Relaxed structures: β-Al0.25In0.25Ga1.5O3/β-AlIn0.25Ga0.75O3 on β-Al0.25In0.25Ga1.5O3(−201)

Each layer is strained to the substrate's lattice, and an alloy is one ordered cell. In a superlattice, the layers' middles were held while the interfaces relaxed.

Bulk beta-AlIn0.25Ga0.75O3, strained in its (-201) plane (AlIn0.25Ga0.75O3), relaxed in r2SCAN:
{"group": "Pm", "cell": {"a": 5.778, "b": 3.07, "c": 12.157, "beta": 102.02}, "sites": [["Al", "1a", 0.1966, 0, 0.9082], ["Al", "1a", 0.3311, 0, 0.6686], ["Al", "1b", 0.295, 0.5, 0.1457], ["Al", "1b", 0.6843, 0.5, 0.8419], ["Ga", "1a", 0.7846, 0, 0.0797], ["Ga", "1b", 0.213, 0.5, 0.4218], ["Ga", "1b", 0.8183, 0.5, 0.6056], ["In", "1a", 0.6761, 0, 0.3404], ["O", "1a", 0.1004, 0, 0.1475], ["O", "1a", 0.2784, 0, 0.5085], ["O", "1a", 0.4316, 0, 0.8287], ["O", "1a", 0.5363, 0, 0.1569], ["O", "1a", 0.7648, 0, 0.5205], ["O", "1a", 0.8889, 0, 0.8402], ["O", "1b", 0.1349, 0.5, 0.6693], ["O", "1b", 0.2406, 0.5, 0.9863], ["O", "1b", 0.4042, 0.5, 0.3152], ["O", "1b", 0.5722, 0.5, 0.684], ["O", "1b", 0.7319, 0.5, 0.9951], ["O", "1b", 0.9166, 0.5, 0.336]]}

A superlattice of the two layers (15 Al, 27 Ga, 6 In and 72 O atoms), relaxed in r2SCAN:
120
Lattice="14.9272 0 0 0 3.07 0 5.9691 0 27.9404" pbc="T T T"
In 5.082 0 0.039
Al 2.215 1.535 0.02
Al 12.53 1.535 0.003
O 13.19 0 0.972
O 10.887 1.535 0.954
O 3.136 0 1.068
O 8.501 0 1.224
O 0.791 1.535 1.238
O 5.897 1.535 1.176
Ga 14.855 0 1.804
Ga 7.611 1.535 1.765
Ga 11.109 1.535 2.814
Ga 3.339 0 2.931
O 10.271 0 3.388
O 2.511 1.535 3.518
O 7.487 1.535 3.628
O 5.007 0 3.724
O 15.109 0 3.68
O 12.733 1.535 3.672
In 8.575 0 4.712
Ga 13.388 0 4.681
Al 1.107 1.535 4.707
Ga 5.69 1.535 4.698
O 1.746 0 5.679
O 14.391 1.535 5.684
O 6.649 0 5.778
O 9.34 1.535 5.879
O 11.91 0 5.96
O 4.23 1.535 5.978
Ga 3.383 0 6.539
Ga 11.034 1.535 6.5
Ga 14.584 1.535 7.539
Ga 6.82 0 7.642
O 13.738 0 8.101
O 5.986 1.535 8.226
O 3.656 0 8.406
O 8.485 0 8.438
O 10.947 1.535 8.356
O 16.21 1.535 8.387
In 12.044 0 9.412
Ga 16.864 0 9.402
Al 4.581 1.535 9.415
Ga 9.162 1.535 9.417
O 5.218 0 10.393
O 2.937 1.535 10.391
O 10.12 0 10.476
O 12.802 1.535 10.581
O 15.382 0 10.662
O 7.7 1.535 10.681
Ga 6.859 0 11.249
Ga 14.499 1.535 11.184
Ga 3.151 1.535 12.241
Ga 10.288 0 12.332
O 17.229 0 12.801
O 9.46 1.535 12.908
O 14.403 1.535 13.034
O 7.151 0 13.112
O 11.94 0 13.145
O 4.775 1.535 13.095
Ga 5.44 0 14.104
In 15.504 0 14.074
Al 8.092 1.535 14.13
Ga 12.607 1.535 14.126
O 8.769 0 15.091
O 6.447 1.535 15.091
O 13.58 0 15.155
O 16.259 1.535 15.251
O 3.932 0 15.36
O 11.112 1.535 15.396
Al 10.358 0 15.906
Ga 17.956 1.535 15.856
Ga 6.654 1.535 16.94
Ga 13.8 0 17.01
O 5.783 0 17.466
O 12.936 1.535 17.541
O 10.565 0 17.711
O 17.813 1.535 17.711
O 15.437 0 17.845
O 8.268 1.535 17.802
In 4.048 0 18.714
Al 8.946 0 18.719
Al 11.552 1.535 18.738
Al 16.098 1.535 18.76
O 12.254 0 19.695
O 9.907 1.535 19.675
O 17.03 0 19.76
O 7.487 0 19.938
O 4.853 1.535 19.861
O 14.642 1.535 19.969
Ga 6.57 1.535 20.436
Al 13.869 0 20.485
Ga 10.144 1.535 21.53
Ga 17.285 0 21.613
O 9.281 0 22.067
O 16.428 1.535 22.149
O 14.058 0 22.299
O 6.391 1.535 22.297
O 18.926 0 22.442
O 11.756 1.535 22.4
In 7.546 0 23.329
Al 12.435 0 23.31
Al 15.044 1.535 23.343
Al 19.591 1.535 23.354
O 15.747 0 24.295
O 13.399 1.535 24.282
O 5.598 0 24.377
O 10.979 0 24.547
O 8.356 1.535 24.474
O 18.136 1.535 24.58
Al 17.357 0 25.09
Ga 10.071 1.535 25.065
Ga 13.616 1.535 26.142
Ga 5.857 0 26.237
O 12.755 0 26.68
O 19.922 1.535 26.784
O 17.53 0 26.907
O 9.902 1.535 26.933
O 7.512 0 27.05
O 15.229 1.535 27.008
Al 15.899 0 27.923
